Relaxed structures: amorphous SiO2/HfO2 with an oxide layer of 75% Sn and 25% Dy

Each slab has the added oxide between SiO2 below and HfO2 above. Learned potentials melted, quenched and relaxed it. DFT then relaxed only its middle, for up to 12 steps.

A slab (Dy2Hf24O111Si24Sn6), relaxed in r2SCAN:
167
Lattice="10.5 0 0 0 10.5 0 0 0 29" pbc="T T F"
O 4.412 6.795 5.105
O 7.144 5.593 5.206
O 6.762 8.245 5.244
O 9.366 8.758 5.253
O 7.743 0.365 5.439
O 1.712 7.989 5.435
O 1.966 5.513 5.641
Si 6.051 6.814 5.62
O 9.973 4.476 5.687
Si 2.872 6.86 5.825
Si 7.913 9.271 5.833
O 7.751 3.126 5.984
Si 8.308 4.665 6.01
O 5.55 1.588 6.114
Si 0.274 8.526 6.073
Si 7.18 1.645 6.314
Si 0.908 4.649 6.547
O 0.64 10.018 6.564
O 3.124 0.401 6.665
O 1.903 3.441 7.07
Si 4.538 0.977 7.232
O 5.881 6.712 7.232
O 10.245 7.582 7.272
O 8.402 5.485 7.407
O 3.268 7.054 7.403
Si 1.796 0.036 7.535
O 7.734 9.245 7.482
O 4.245 4.676 7.607
O 7.498 1.3 7.892
O 0.429 5.288 7.979
Si 4.544 6.226 7.99
Si 3.195 3.532 8.082
Si 9.655 6.299 8.057
O 5.365 10.351 8.083
O 4.045 2.17 8.19
O 1.057 1.199 8.43
Si 6.973 10.341 8.441
O 2.264 9.379 8.581
O 3.006 4.122 9.595
O 4.72 6.251 9.591
O 9.246 6.652 9.56
Si 0.964 1.393 10.04
O 7.145 10.241 10.006
Si 2.195 9.355 10.207
O 6.992 5.305 10.398
O 2.121 0.412 10.646
O 1.239 2.833 10.572
O 9.982 1.173 10.716
Si 8.115 6.415 10.674
O 7.176 7.731 10.707
O 0.986 5.375 10.751
O 3.464 8.554 10.792
Si 2.054 4.155 10.904
Si 5.442 5.543 10.858
O 0.849 8.722 10.918
Si 7.425 9.233 11.212
O 8.943 9.355 11.621
O 5.201 4.209 11.738
O 8.85 6.117 12.094
O 4.88 6.62 12.059
Si 3.635 7.728 12.18
Si 10.42 9.191 12.206
Si 9.952 1.412 12.344
O 2.648 4.239 12.418
Sn 0.487 6.28 12.366
O 6.454 9.478 12.441
O 2.325 6.993 12.665
O 0.055 2.823 12.835
O 0.329 0.109 12.869
O 8.482 1.319 13.08
O 10.371 7.959 13.235
O 4.1 8.744 13.348
Sn 4.336 4.761 13.461
Si 5.61 9.166 13.762
O 0.064 5.41 14.12
Dy 8.173 6.221 14.335
O 5.56 0.003 14.607
O 6.184 5.146 14.563
O 6.219 7.897 14.65
Si 8.581 0.943 14.675
Sn 10.356 3.438 14.691
O 3.576 6.056 14.81
O 8.739 9.845 14.805
O 4.524 3.305 14.913
O 8.458 4.11 15.098
O 9.878 1.641 15.346
O 7.274 1.57 15.495
O 2.663 0.905 15.614
Hf 6.607 3.478 15.736
O 1.55 3.843 15.708
O 1.102 8.449 15.72
Dy 1.367 6.286 15.829
O 9.26 7.067 15.986
Sn 4.789 7.159 15.989
Sn 3.14 2.671 16.21
Hf 9.523 8.942 16.372
O 4.287 9.129 16.41
Hf 5.838 0.203 16.527
Sn 2.299 9.753 16.548
O 5.068 2.039 17.125
O 7.656 9.835 17.123
O 3.138 6.786 17.174
O 0.347 10.224 17.327
O 6.01 6.64 17.445
O 7.034 3.662 17.655
O 0.801 6.313 17.976
O 2.81 3.095 18.126
O 9.997 2.994 18.354
O 2.547 9.93 18.532
O 5.641 10.15 18.563
O 9.328 8.468 18.771
Hf 2.678 6.481 19.061
Hf 7.653 9.832 19.111
Hf 8.207 3.331 19.202
Hf 5.042 2.955 19.31
Hf 1.162 3.08 19.255
O 4.172 5.094 19.266
Hf 0.406 10.038 19.309
Hf 5.765 6.459 19.383
O 9.159 0.523 19.458
Hf 10.106 6.676 19.474
O 8.949 5.162 19.552
O 4.136 7.812 19.599
Hf 4.116 9.963 19.736
O 6.792 1.804 19.775
O 1.306 1.244 19.994
O 4.053 1.439 19.961
O 6.532 4.589 19.992
O 1.434 4.958 19.987
O 1.277 8.097 19.953
O 6.872 8.148 19.996
O 0.106 3.03 21.575
O 5.352 3.032 21.599
O 0.104 6.529 21.575
O 5.351 6.531 21.598
O 0.104 10.03 21.575
O 5.351 10.03 21.599
O 2.634 3.024 21.784
O 7.879 3.033 21.783
O 2.633 6.526 21.782
O 7.878 6.53 21.783
O 2.634 10.026 21.785
O 7.876 10.031 21.785
Hf 1.519 1.275 22.063
Hf 6.763 1.282 22.08
Hf 1.519 4.775 22.06
Hf 6.763 4.781 22.081
Hf 1.518 8.276 22.06
Hf 6.763 8.28 22.08
Hf 4.099 3.024 23.182
Hf 9.356 3.03 23.163
Hf 4.098 6.525 23.18
Hf 9.356 6.529 23.162
Hf 4.099 10.025 23.182
Hf 9.355 10.029 23.163
O 0.146 1.28 23.53
O 0.149 4.777 23.531
O 0.148 8.28 23.529
O 2.951 1.275 23.603
O 5.394 1.279 23.555
O 8.208 1.283 23.598
O 2.951 4.775 23.598
O 5.394 4.779 23.556
O 8.209 4.782 23.599
O 2.951 8.274 23.598
O 5.394 8.276 23.555
O 8.209 8.28 23.597

A slab (Dy2Hf24O111Si24Sn6), relaxed in r2SCAN:
167
Lattice="10.5 0 0 0 10.5 0 0 0 29" pbc="T T F"
O 4.008 6.889 5.146
O 0.987 2.714 5.284
O 1.86 5.415 5.272
O 1.375 8.033 5.33
O 0.278 0.039 5.476
O 5.607 4.732 5.516
O 6.736 7.254 5.53
Si 2.464 6.873 5.742
O 9.162 8.438 5.684
Si 5.41 6.345 5.84
O 5.872 1.86 5.867
Si 0.933 4.253 5.905
O 9.908 4.815 6.011
Si 0.179 8.973 5.983
Si 1.073 1.298 6.135
O 6.916 9.828 6.129
Si 6.163 3.413 6.333
Si 7.649 8.38 6.321
O 2.594 0.757 6.356
O 7.766 3.491 6.352
Si 6.219 0.589 6.864
Si 8.824 4.387 7.151
O 1.383 4.031 7.435
O 5.21 6.527 7.438
O 2.664 7.051 7.362
O 4.829 0.07 7.56
O 0.377 8.959 7.581
O 0.527 1.597 7.665
Si 3.307 0.58 7.811
O 5.564 3.476 7.834
O 8.032 5.595 7.831
O 7.77 8.082 7.932
O 7.292 1.156 7.976
Si 3.836 6.4 8.289
O 3.392 2.081 8.434
Si 0.557 3.048 8.414
O 9.531 3.603 8.392
O 3.46 4.846 8.412
Si 4.21 3.451 8.697
O 2.446 10.055 8.774
Si 7.879 6.796 8.912
Si 1.027 9.374 8.987
Si 7.356 0.95 9.626
O 4.098 7.135 9.702
O 0.253 0.034 9.756
O 9.213 6.897 9.817
O 1.087 3.008 9.936
O 1.079 8.09 9.939
O 6.662 6.575 9.99
O 8.796 1.514 10.23
O 0.998 5.553 10.211
O 7.122 9.954 10.169
O 4.422 3.433 10.253
O 6.411 1.968 10.493
Si 0.17 6.9 10.532
Si 5.274 6.901 10.82
Si 9.929 0.589 10.971
Si 1.114 4.18 11.078
Si 4.952 2.23 11.218
O 4.055 0.947 11.369
O 5.511 8.259 11.706
O 9.317 9.766 11.721
O 4.726 5.745 11.808
Sn 8.191 3.454 11.85
O 2.474 4.199 11.959
O 10.247 4.171 12.005
O 0.177 1.428 12.136
O 10.491 7.064 12.134
Sn 7.285 9.366 12.117
O 5.095 3.231 12.497
Si 4.001 4.481 12.572
Dy 3.997 9.77 12.699
O 1.955 9.247 12.757
O 6.182 0.185 13.046
O 8.345 1.897 13.097
O 7.836 4.95 13.248
Hf 0.157 8.909 13.224
O 8.197 8.306 13.524
Si 9.863 1.522 13.613
Dy 10.046 5.602 13.865
O 3.792 4.708 14.138
O 10.095 0.072 14.265
O 10.262 2.792 14.525
O 5.894 6.562 14.499
Si 7.014 5.442 14.598
O 4.693 1.909 14.78
O 10.432 7.668 14.785
O 4.782 9.358 14.819
Sn 5.941 0.487 15.098
O 1.017 4.998 15.315
O 8.349 6.056 15.411
O 2.823 7.633 15.48
Hf 8.584 8.27 15.549
O 6.59 4.207 15.587
O 7.656 10.141 15.611
Sn 4.151 3.56 15.736
Hf 4.742 7.622 15.828
O 2.422 2.727 16.299
Sn 0.553 3.115 16.322
Hf 1.891 6.286 16.506
O 3.862 5.545 16.705
O 6.974 7.929 16.782
O 5.928 0.771 17.182
O 9.846 4.462 17.274
Hf 7.785 4.612 17.311
O 9.335 9.242 17.321
O 10.147 1.8 17.506
O 0.46 7.14 17.587
O 4.683 3.231 17.651
O 4.694 8.359 17.694
Hf 7.471 9.993 17.772
O 6.006 5.46 18.038
O 7.571 3.132 18.525
O 2.048 5.273 18.521
O 8.415 6.065 18.592
Sn 6.653 7.15 18.723
Hf 4.12 4.95 18.778
Hf 0.211 8.893 18.825
O 2.145 9.175 18.823
Hf 5.799 1.977 18.901
Hf 10.467 5.549 19.003
O 7.6 0.861 19.188
Hf 9.343 1.935 19.291
O 7.207 8.844 19.352
Hf 3.966 9.027 19.404
O 10.24 0.16 19.836
O 4.866 0.281 19.79
O 10.226 3.697 19.896
O 4.844 7.069 19.865
O 5.003 3.595 19.97
O 10.411 7.307 19.99
O 3.634 1.936 21.571
O 8.884 1.939 21.56
O 3.633 5.435 21.571
O 8.887 5.441 21.557
O 3.63 8.943 21.572
O 8.884 8.95 21.557
O 0.915 1.94 21.762
O 6.162 1.937 21.765
O 0.916 5.437 21.759
O 6.162 5.44 21.757
O 0.913 8.941 21.764
O 6.159 8.94 21.758
Hf 10.299 0.192 22.045
Hf 10.301 3.688 22.042
Hf 10.303 7.189 22.04
Hf 5.045 0.189 22.054
Hf 5.048 3.688 22.051
Hf 5.047 7.189 22.052
Hf 7.639 1.938 23.148
Hf 7.638 5.44 23.142
Hf 7.636 8.94 23.143
Hf 2.385 1.937 23.157
Hf 2.384 5.435 23.155
Hf 2.383 8.938 23.158
O 3.681 0.188 23.533
O 8.933 0.192 23.52
O 3.682 3.684 23.527
O 8.932 3.69 23.513
O 3.682 7.187 23.527
O 8.934 7.192 23.51
O 1.238 0.19 23.578
O 6.491 0.187 23.576
O 1.237 3.689 23.578
O 6.492 3.692 23.573
O 1.24 7.186 23.573
O 6.493 7.191 23.571

A slab (Dy2Hf24O111Si24Sn6), relaxed in r2SCAN:
167
Lattice="10.5 0 0 0 10.5 0 0 0 29" pbc="T T F"
O 7.545 0.778 5.059
O 10.329 0.141 5.175
O 1.851 8.677 5.287
O 4.796 1.503 5.402
O 2.401 5.958 5.504
O 2.276 0.732 5.553
O 6.737 3.185 5.571
Si 8.825 0.057 5.787
Si 6.364 1.635 5.816
O 4.416 7.71 5.788
O 8.548 8.969 5.782
Si 2.773 7.508 5.94
Si 1.202 10.078 5.88
O 6.147 5.694 5.982
O 2.776 3.269 6.062
Si 3.366 1.736 6.169
O 0.393 4.509 6.519
Si 2.027 4.667 6.472
Si 6.69 4.343 6.683
O 9.346 6.672 6.723
Si 5.548 6.995 6.744
Si 8.456 7.984 7.048
O 8.212 4.478 7.226
O 8.913 0.657 7.319
Si 9.656 5.201 7.334
O 6.854 7.806 7.256
O 6.475 1.238 7.398
O 2.497 7.604 7.539
O 0.888 9.844 7.47
O 3.584 1.217 7.685
O 5.593 3.934 7.825
O 2.55 5.073 7.96
O 4.798 6.534 8.104
Si 7.773 1.135 8.381
O 9.142 8.653 8.352
Si 3.217 6.475 8.45
Si 0.05 9.358 8.773
O 10.115 5.268 8.882
O 7.546 2.61 9.132
Si 3.606 1.292 9.292
Si 6.005 3.207 9.255
O 0.911 8.327 9.589
O 7.82 0.114 9.673
O 10.337 0.186 9.69
O 5.027 1.971 9.656
O 2.409 2.298 9.714
O 2.383 6.329 9.884
Si 0.813 5.661 10.063
O 3.393 10.398 10.131
O 5.721 4.358 10.381
Si 9.092 0.015 10.752
O 0.97 4.219 10.797
Si 2.079 3.074 11.079
Si 0.53 8.257 11.162
O 0.238 6.653 11.269
O 9.611 9.053 11.442
Si 3.274 9.693 11.617
O 3.426 3.71 11.7
Si 5.036 3.973 11.821
O 4.564 8.727 11.829
O 8.937 1.116 11.861
O 1.845 8.896 11.876
O 1.307 2.097 12.13
O 5.819 2.694 12.319
O 6.963 7.705 12.483
O 8.852 4.873 12.63
O 3.359 0.297 12.799
Dy 9.547 2.874 12.853
O 5.147 5.2 12.894
Si 5.658 8.538 13.045
Sn 8.162 6.456 13.381
O 6.056 9.895 13.763
Sn 2.081 1.351 13.867
Dy 5.922 1.502 13.958
O 4.937 7.521 14.145
Si 5.33 5.959 14.303
O 8.045 2.322 14.408
O 0.667 2.689 14.45
O 3.734 2.209 14.585
O 9.319 7.356 14.741
O 6.871 5.781 14.826
O 1.323 10.434 15.114
O 4.342 5.448 15.505
O 1.728 7.823 15.508
O 5.89 2.993 15.784
O 9.437 4.589 16.009
O 2.177 4.619 16.094
Si 1.128 9.219 16.129
Sn 7.87 3.163 16.167
Hf 3.968 3.335 16.222
Sn 0.629 3.334 16.316
Hf 2.743 6.486 16.524
Sn 9.363 6.564 16.503
O 9.658 2.015 16.733
O 2.242 2.112 16.799
O 10.177 9.221 17.006
O 0.679 6.395 17.425
O 2.041 9.319 17.519
O 7.844 6.966 17.746
O 7.499 1.782 17.798
O 7.376 4.355 17.823
O 4.266 7.105 17.824
O 4.476 1.951 17.895
Hf 9.254 0.526 18.027
O 4.369 4.53 17.979
O 4.439 9.911 18.018
Hf 2.766 0.701 18.133
Hf 5.973 5.865 18.245
O 7.59 9.78 18.186
O 0.662 3.853 18.298
Hf 5.997 0.595 18.57
O 0.73 0.702 18.726
Hf 0.838 8.912 19.331
Hf 0.725 5.72 19.372
Hf 4.215 8.465 19.443
Hf 7.724 3.273 19.527
O 2.112 7.317 19.48
Sn 8.008 8.247 19.488
Hf 4.244 3.311 19.567
O 9.881 7.33 19.563
O 6.124 7.395 19.586
O 9.245 1.934 19.652
O 2.666 2.003 19.739
Hf 0.686 2.571 19.777
O 6.014 2.159 19.9
O 9.465 9.764 19.917
O 5.999 4.721 19.982
O 2.609 9.819 19.993
O 2.382 4.606 20.077
O 9.531 4.587 20.073
O 5.793 9.861 20.109
O 0.734 3.401 21.668
O 4.235 3.401 21.665
O 7.738 3.403 21.663
O 0.727 8.652 21.66
O 4.236 8.651 21.66
O 7.746 8.653 21.66
O 0.734 0.679 21.855
O 4.236 0.676 21.856
O 7.737 0.679 21.852
O 0.733 5.927 21.856
O 4.234 5.926 21.857
O 7.735 5.929 21.852
Hf 5.985 4.812 22.147
Hf 9.483 4.81 22.148
Hf 2.483 10.065 22.144
Hf 5.988 10.064 22.142
Hf 9.486 10.06 22.145
Hf 2.482 4.812 22.15
Hf 0.734 2.145 23.25
Hf 4.236 2.148 23.247
Hf 7.737 2.146 23.245
Hf 0.732 7.399 23.244
Hf 4.235 7.398 23.244
Hf 7.737 7.398 23.243
O 2.485 3.441 23.623
O 5.987 3.44 23.618
O 9.481 3.438 23.622
O 2.481 8.691 23.612
O 5.988 8.691 23.612
O 9.486 8.69 23.623
O 2.485 0.999 23.671
O 5.987 0.999 23.67
O 9.485 0.995 23.673
O 9.482 6.247 23.672
O 2.483 6.252 23.672
O 5.985 6.251 23.671

A slab (Dy2Hf24O111Si24Sn6), relaxed in r2SCAN:
167
Lattice="10.5 0 0 0 10.5 0 0 0 29" pbc="T T F"
O 6.318 6.711 5.133
O 3.939 5.173 5.156
O 8.316 8.392 5.312
O 1.421 1.264 5.387
O 9.181 1.003 5.453
O 1.202 4.577 5.452
O 3.978 0.631 5.588
O 8.992 4.563 5.65
O 5.67 9.144 5.62
O 0.269 9.429 5.588
O 10.44 6.802 5.659
O 6.534 1.057 5.812
Si 5.37 5.598 5.825
Si 6.825 8.054 5.894
Si 0.126 0.5 5.971
O 6.305 4.277 5.981
Si 2.709 4.539 6.044
Si 9.786 8.22 6.018
Si 10.389 5.257 6.132
Si 5.329 0.082 6.262
Si 2.78 1.459 6.256
O 3.137 3.019 6.341
Si 7.97 1.132 6.535
Si 7.769 4.099 6.64
O 8.038 2.604 7.17
O 4.993 6.322 7.225
O 2.613 5.385 7.428
O 7.034 8.044 7.523
O 0.086 0.824 7.583
O 9.595 8.329 7.633
O 8.042 10.459 7.647
O 2.591 0.856 7.757
O 10.423 5.112 7.767
O 5.168 0.045 7.885
O 7.86 4.992 7.989
Si 8.206 8.943 8.212
Si 3.793 6.082 8.269
Si 1.27 0.757 8.684
Si 9.235 4.966 8.859
O 3.486 7.443 9.103
O 4.427 2.128 9.348
O 4.175 4.859 9.348
Si 5.015 0.611 9.382
O 1.272 9.903 9.518
O 1.107 2.015 9.648
O 9.522 3.628 9.686
O 8.369 8.87 9.813
O 8.853 6.056 10.008
O 4.075 9.978 10.052
O 6.397 0.671 10.234
Si 4.218 3.496 10.231
Si 3.79 8.412 10.409
O 2.835 3.224 11.087
Si 1.404 9.756 11.135
Si 1.59 2.219 11.174
Si 9.362 3.268 11.233
O 5.034 7.827 11.212
O 8.408 2.008 11.294
O 5.391 3.535 11.339
O 2.462 8.555 11.363
Si 8.919 8.907 11.357
Si 8.269 6.049 11.539
Si 7.28 0.878 11.57
O 10.435 9.371 11.61
O 1.845 0.719 11.769
O 0.317 2.947 11.92
O 6.72 6.059 11.965
O 7.991 10.02 12.043
O 8.908 4.6 12.126
O 8.855 7.456 12.091
Si 5.562 7.102 12.586
O 6.444 1.367 12.862
Sn 5.126 3.014 13.217
O 4.318 6.3 13.203
O 6.23 8.246 13.51
O 3.402 3.788 13.728
Dy 10.223 3.944 14.241
O 1.062 5.755 14.275
O 9.206 1.8 14.414
O 6.613 3.501 14.434
O 4.69 1.607 14.63
Sn 3.041 5.629 14.574
Sn 7.251 1.563 14.837
O 1.253 2.455 14.76
O 0.339 9.503 14.91
Sn 7.01 8.17 15.34
O 7.651 10.147 15.351
Hf 0.238 0.817 15.483
O 6.205 6.338 15.494
Sn 3.111 2.343 15.571
O 8.844 4.385 15.668
Dy 0.462 7.501 15.652
O 8.76 7.424 15.838
O 2.815 7.111 15.918
O 3.071 4.299 16.137
Hf 7 4.69 16.209
O 2.192 0.675 16.306
O 7.123 1.789 16.836
O 9.918 1.348 17.298
O 7.033 8.728 17.393
Sn 8.147 0.148 17.465
O 10.399 6.325 17.515
O 3.841 2.117 17.631
O 5.698 3.804 17.569
O 4.492 9.234 17.615
O 9.579 9.219 17.75
O 7.708 5.546 17.901
O 4.759 5.963 17.946
Hf 3.437 7.473 17.859
Hf 8.583 7.33 18.02
Hf 3.143 0.219 18.109
Hf 3.486 4.275 18.124
O 1.905 8.846 18.145
O 1.528 3.583 18.573
O 2.371 5.955 18.768
O 6.936 0.383 19.044
Hf 5.875 2.261 19.044
Hf 0.172 2.166 19.177
Hf 0.498 5.458 19.183
O 1.577 0.635 19.274
Hf 6.226 5.379 19.316
Hf 5.828 9.058 19.255
Hf 0.359 9.384 19.314
O 7.061 7.392 19.519
O 4.471 0.438 19.671
O 7.079 3.621 19.702
O 9.773 3.909 19.711
O 9.928 7.431 19.701
O 4.32 7.754 19.748
O 9.603 0.452 19.758
O 4.491 3.861 19.785
O 0.391 2.175 21.37
O 5.641 2.176 21.372
O 0.391 5.685 21.368
O 5.641 5.681 21.372
O 0.393 9.183 21.369
O 5.642 9.182 21.372
O 3.114 2.186 21.566
O 8.363 2.187 21.566
O 3.114 5.685 21.567
O 8.363 5.685 21.564
O 3.114 9.184 21.565
O 8.365 9.184 21.565
Hf 4.229 0.435 21.855
Hf 9.479 0.435 21.853
Hf 4.228 3.936 21.858
Hf 9.477 3.937 21.855
Hf 4.229 7.436 21.855
Hf 9.479 7.435 21.853
Hf 1.643 2.182 22.954
Hf 6.894 2.183 22.956
Hf 1.642 5.684 22.954
Hf 6.894 5.684 22.956
Hf 1.643 9.184 22.954
Hf 6.895 9.183 22.956
O 0.35 0.435 23.326
O 5.601 0.435 23.328
O 0.351 3.936 23.324
O 5.601 3.934 23.33
O 0.35 7.436 23.326
O 5.601 7.438 23.328
O 2.791 0.434 23.379
O 8.042 0.434 23.378
O 2.791 3.934 23.382
O 8.042 3.936 23.382
O 2.791 7.434 23.38
O 8.043 7.433 23.38

A slab (Dy2Hf24O111Si24Sn6), relaxed in r2SCAN:
167
Lattice="10.5 0 0 0 10.5 0 0 0 29" pbc="T T F"
O 1.486 5.811 5.079
O 2.027 2.975 5.334
O 1.448 0.438 5.372
O 0.643 8.482 5.435
O 3.98 1.221 5.75
O 9.312 0.175 5.753
O 10.128 4.132 5.831
Si 1.259 4.335 5.792
O 6.756 0.891 5.915
Si 1.515 7.2 5.988
O 5.111 9.277 5.996
Si 0.287 9.986 5.994
Si 2.407 1.551 6.068
O 3.102 7.544 6.201
Si 5.26 0.381 6.321
Si 8.188 0.898 6.727
Si 4.492 8.036 6.879
O 7.865 5.227 7.008
O 8.543 2.497 7.054
Si 9.067 4.085 7.087
O 5.612 6.841 7.075
O 1.867 4.511 7.295
O 0.76 6.857 7.394
O 0.387 9.993 7.618
O 2.063 1.444 7.698
O 5.217 0.581 7.921
Si 6.961 6.324 7.874
O 8.077 10.421 8.073
Si 0.943 5.465 8.215
O 10.018 4.666 8.338
O 7.754 7.709 8.306
O 4.125 8.691 8.336
Si 0.948 0.635 8.619
O 10.302 1.676 9.019
Si 7.73 9.168 9.033
Si 4.861 9.972 9.029
O 6.681 5.425 9.208
O 6.249 9.388 9.631
O 1.335 5.923 9.684
O 8.257 3.231 9.948
O 1.554 10.335 9.905
O 4.104 0.126 10.294
Si 9.674 2.449 10.317
O 8.778 9.243 10.258
Si 7.534 4.646 10.351
O 0.391 3.347 10.889
O 8.785 5.526 10.863
Si 1.502 6.339 11.223
O 1.976 7.919 11.233
O 9.172 1.235 11.276
Si 1.555 9.48 11.267
O 6.488 4.514 11.61
Si 9.131 10.141 11.561
O 3.194 2.2 11.684
Si 3.949 0.788 11.774
O 2.592 5.277 11.769
O 0.144 9.67 11.975
O 0.213 6.264 12.25
Sn 1.821 3.451 12.303
Si 9.285 5.497 12.413
O 2.681 10.141 12.401
O 5.217 0.745 12.689
O 8.182 9.841 12.807
O 9.445 4.005 13.073
Si 6.561 5.236 13.073
O 7.954 6.09 13.159
O 0.769 2.174 13.437
O 5.383 6.297 13.509
Si 9.87 2.74 14.06
O 2.232 4.466 14.107
O 8.735 1.573 14.19
O 6.503 4.045 14.165
Dy 6.331 1.646 14.378
Sn 2.379 9.37 14.374
O 3.735 7.975 14.501
Sn 3.628 5.873 14.563
O 0.497 9.021 14.604
Sn 8.797 10.079 14.695
O 8.451 8.082 14.883
O 4.36 1.624 15.136
Dy 6.381 7.931 15.243
O 10.319 6.061 15.337
O 6.888 10.219 15.479
O 10.099 3.265 15.552
Sn 1.023 4.575 15.805
O 4.664 4.735 15.762
Si 6.258 4.461 15.901
O 7.027 5.934 16.033
O 2.517 10.483 16.011
Sn 10.084 7.829 16.084
Si 3.244 1.491 16.208
O 6.92 2.994 16.221
O 2.393 6.125 16.164
O 2.256 2.768 16.356
O 9.353 9.763 16.617
O 6.472 8.171 17.545
O 1.01 8.149 17.668
O 3.625 1.238 17.823
O 9.052 7.462 17.798
O 6.277 1.079 17.936
O 0.921 4.595 17.857
O 6.114 4.585 17.861
Hf 7.54 10.032 17.926
O 8.764 1.291 18.009
O 8.649 4.569 18.044
O 3.534 8.135 18.006
Hf 7.43 6.258 18.127
O 1.13 1.093 18.168
Hf 7.426 2.839 18.24
O 3.386 4.609 18.241
Hf 2.325 6.398 18.25
Hf 2.157 9.828 18.282
Hf 2.146 2.917 18.459
Hf 4.941 1.082 19.492
Hf 10.089 1.1 19.484
Hf 4.874 4.623 19.524
Hf 10.015 4.63 19.495
Hf 10.084 8.025 19.479
Hf 4.925 8.145 19.474
O 0.783 6.375 19.627
O 6.008 6.421 19.589
O 6.037 9.806 19.601
O 5.99 2.861 19.728
O 0.753 9.707 19.721
O 8.708 9.755 19.686
O 0.671 2.93 19.806
O 3.469 9.945 19.875
O 3.488 2.741 19.979
O 8.701 2.872 19.983
O 3.514 6.43 19.965
O 8.686 6.358 19.974
O 4.607 1.099 21.611
O 9.854 1.108 21.599
O 4.611 4.601 21.608
O 9.856 4.605 21.602
O 4.611 8.093 21.614
O 9.858 8.102 21.603
O 2.08 1.094 21.795
O 7.326 1.109 21.803
O 2.081 4.593 21.797
O 7.329 4.61 21.808
O 2.085 8.092 21.802
O 7.329 8.105 21.806
Hf 3.197 2.845 22.088
Hf 8.442 2.858 22.087
Hf 3.199 6.341 22.092
Hf 8.444 6.357 22.092
Hf 3.197 9.845 22.093
Hf 8.442 9.857 22.086
Hf 0.607 1.096 23.183
Hf 5.858 1.103 23.196
Hf 0.608 4.594 23.186
Hf 5.858 4.604 23.198
Hf 0.609 8.094 23.187
Hf 5.86 8.101 23.201
O 1.756 2.842 23.61
O 4.564 2.853 23.565
O 7.007 2.855 23.618
O 9.815 2.853 23.559
O 1.753 6.341 23.611
O 4.561 6.345 23.574
O 7.006 6.357 23.624
O 9.812 6.352 23.565
O 1.752 9.844 23.61
O 4.561 9.851 23.572
O 7.004 9.855 23.616
O 9.811 9.857 23.557
